Relaxed crystal structures

NaSn2Cl5 (I4/mcm), relaxed in r2SCAN+rVV10:
{"group": "I4/mcm", "cell": {"a": 7.791, "c": 13.428}, "sites": [["Na", "4a", 0, 0, 0.25], ["Sn", "8h", 0.1674, 0.6674, 0], ["Cl", "4c", 0, 0, 0], ["Cl", "16l", 0.1704, 0.6704, 0.3584]]}

CsSn2Cl5 (I4/mcm), relaxed in r2SCAN+rVV10:
{"group": "I4/mcm", "cell": {"a": 8.071, "c": 14.747}, "sites": [["Cs", "4a", 0, 0, 0.25], ["Sn", "8h", 0.1794, 0.6794, 0], ["Cl", "4c", 0, 0, 0], ["Cl", "16l", 0.1637, 0.6637, 0.3737]]}

CsHg2Cl5 (I4/mcm), relaxed in r2SCAN+rVV10:
{"group": "I4/mcm", "cell": {"a": 8.235, "c": 15.16}, "sites": [["Cs", "4a", 0, 0, 0.25], ["Hg", "8h", 0.1713, 0.6713, 0], ["Cl", "4c", 0, 0, 0], ["Cl", "16l", 0.1564, 0.6564, 0.1512]]}

Cs2BrCl5 (R-3m), relaxed in r2SCAN+rVV10:
{"group": "R-3m", "cell": {"a": 6.112, "c": 23.189}, "sites": [["Cs", "6c", 0, 0, 0.2503], ["Br", "3a", 0, 0, 0], ["Cl", "3b", 0, 0, 0.5], ["Cl", "6c", 0, 0, 0.1036], ["Cl", "6c", 0, 0, 0.4007]]}

K2BrCl5 (R-3m), relaxed in r2SCAN+rVV10:
{"group": "R-3m", "cell": {"a": 5.767, "c": 22.34}, "sites": [["K", "6c", 0, 0, 0.2496], ["Br", "3a", 0, 0, 0], ["Cl", "3b", 0, 0, 0.5], ["Cl", "6c", 0, 0, 0.1073], ["Cl", "6c", 0, 0, 0.3973]]}

Na2BrCl5 (R-3m), relaxed in r2SCAN+rVV10:
{"group": "R-3m", "cell": {"a": 5.609, "c": 21.569}, "sites": [["Na", "6c", 0, 0, 0.2476], ["Br", "3a", 0, 0, 0], ["Cl", "3b", 0, 0, 0.5], ["Cl", "6c", 0, 0, 0.1109], ["Cl", "6c", 0, 0, 0.394]]}

Na2BrCl5 (C2/m), relaxed in r2SCAN+rVV10:
{"group": "C2/m", "cell": {"a": 16.986, "b": 4.062, "c": 7.433, "beta": 123.12}, "sites": [["Na", "4i", 0.245, 0, 0.7456], ["Br", "2a", 0, 0, 0], ["Cl", "2d", 0, 0.5, 0.5], ["Cl", "4i", 0.1588, 0, 0.3051], ["Cl", "4i", 0.3501, 0, 0.1988]]}

Na2BrCl5 (C2/m), relaxed in r2SCAN+rVV10:
{"group": "C2/m", "cell": {"a": 7.463, "b": 4.052, "c": 14.256, "beta": 96.98}, "sites": [["Na", "4i", 0.5019, 0, 0.2546], ["Br", "2a", 0, 0, 0], ["Cl", "2c", 0, 0, 0.5], ["Cl", "4i", 0.1531, 0, 0.1583], ["Cl", "4i", 0.8509, 0, 0.35]]}

K2BrCl5 (C2/m), relaxed in r2SCAN+rVV10:
{"group": "C2/m", "cell": {"a": 9.169, "b": 4.852, "c": 10.379, "beta": 82.38}, "sites": [["K", "4i", 0.5016, 0, 0.2572], ["Br", "2a", 0, 0, 0], ["Cl", "2c", 0, 0, 0.5], ["Cl", "4i", 0.1894, 0, 0.1397], ["Cl", "4i", 0.8143, 0, 0.3711]]}

K2BrCl5 (C2/m), relaxed in r2SCAN+rVV10:
{"group": "C2/m", "cell": {"a": 12.839, "b": 4.859, "c": 9.168, "beta": 126.94}, "sites": [["K", "4i", 0.2428, 0, 0.7434], ["Br", "2a", 0, 0, 0], ["Cl", "2d", 0, 0.5, 0.5], ["Cl", "4i", 0.1393, 0, 0.3276], ["Cl", "4i", 0.3728, 0, 0.1858]]}

K2BrCl5 (P-1), relaxed in r2SCAN+rVV10:
{"group": "P-1", "cell": {"a": 7.893, "b": 9.639, "c": 9.696, "alpha": 79.19, "beta": 80.92, "gamma": 69.14}, "sites": [["K", "2i", 0.2432, 0.5213, 0.386], ["K", "2i", 0.2509, 0.9132, 0.6866], ["K", "2i", 0.2784, 0.3005, 0.9277], ["Br", "1a", 0, 0, 0], ["Br", "2i", 0.0032, 0.3188, 0.2917], ["Cl", "1e", 0.5, 0.5, 0], ["Cl", "2i", 0.1764, 0.2571, 0.6385], ["Cl", "2i", 0.1921, 0.5993, 0.0624], ["Cl", "2i", 0.1978, 0.8726, 0.3769], ["Cl", "2i", 0.3215, 0.2175, 0.2573], ["Cl", "2i", 0.3221, 0.9558, 0.9823], ["Cl", "2i", 0.3313, 0.5711, 0.674], ["Cl", "2i", 0.4956, 0.8154, 0.3715]]}

K2BrCl5 (P21/m), relaxed in r2SCAN+rVV10:
{"group": "P2_1/m", "cell": {"a": 9.17, "b": 5.736, "c": 8.23, "beta": 90.67}, "sites": [["K", "2e", 0.8286, 0.25, 0.4661], ["K", "2e", 0.3291, 0.25, 0.0357], ["Br", "2e", 0.8744, 0.25, 0.9474], ["Cl", "2e", 0.6621, 0.25, 0.1364], ["Cl", "2e", 0.0675, 0.25, 0.7663], ["Cl", "2e", 0.3763, 0.25, 0.5524], ["Cl", "2e", 0.1666, 0.25, 0.3639], ["Cl", "2e", 0.5609, 0.25, 0.7237]]}

K2BrCl5 (P21/c), relaxed in r2SCAN+rVV10:
{"group": "P2_1/c", "cell": {"a": 8.46, "b": 7.382, "c": 7.281, "beta": 90.62}, "sites": [["K", "2b", 0.5, 0, 0], ["K", "2c", 0, 0, 0.5], ["Br", "2a", 0, 0, 0], ["Cl", "2d", 0.5, 0, 0.5], ["Cl", "4e", 0.1939, 0.1698, 0.1732], ["Cl", "4e", 0.3168, 0.8349, 0.6615]]}

Cs2BrCl5 (R-3m), relaxed in HSE06:
{"group": "R-3m", "cell": {"a": 6.379, "c": 23.676}, "sites": [["Cs", "6c", 0, 0, 0.2498], ["Br", "3a", 0, 0, 0], ["Cl", "3b", 0, 0, 0.5], ["Cl", "6c", 0, 0, 0.1007], ["Cl", "6c", 0, 0, 0.4038]]}

Cs2BrCl5 (P21/m), relaxed in HSE06:
{"group": "P2_1/m", "cell": {"a": 9.934, "b": 6.556, "c": 9.149, "beta": 90.97}, "sites": [["Cs", "2e", 0.8223, 0.25, 0.4522], ["Cs", "2e", 0.32, 0.25, 0.0536], ["Br", "2e", 0.8733, 0.25, 0.9324], ["Cl", "2e", 0.6773, 0.25, 0.0996], ["Cl", "2e", 0.0516, 0.25, 0.7748], ["Cl", "2e", 0.3713, 0.25, 0.5674], ["Cl", "2e", 0.1776, 0.25, 0.3958], ["Cl", "2e", 0.538, 0.25, 0.7187]]}

Cs2BrCl5 (P21/c), relaxed in HSE06:
{"group": "P2_1/c", "cell": {"a": 8.751, "b": 8.682, "c": 8.625, "beta": 89.95}, "sites": [["Cs", "2b", 0.5, 0, 0], ["Cs", "2c", 0, 0, 0.5], ["Br", "2a", 0, 0, 0], ["Cl", "2d", 0.5, 0, 0.5], ["Cl", "4e", 0.1602, 0.1587, 0.158], ["Cl", "4e", 0.3467, 0.8486, 0.6499]]}

Cs2BrCl5 (P2/m), relaxed in r2SCAN+rVV10:
{"group": "P2/m", "cell": {"a": 8.496, "b": 6.11, "c": 5.24, "beta": 113.08}, "sites": [["Cs", "1g", 0.5, 0, 0.5], ["Cs", "1f", 0, 0.5, 0.5], ["Br", "1a", 0, 0, 0], ["Cl", "1e", 0.5, 0.5, 0], ["Cl", "2m", 0.2068, 0, 0.7926], ["Cl", "2n", 0.6991, 0.5, 0.8024]]}
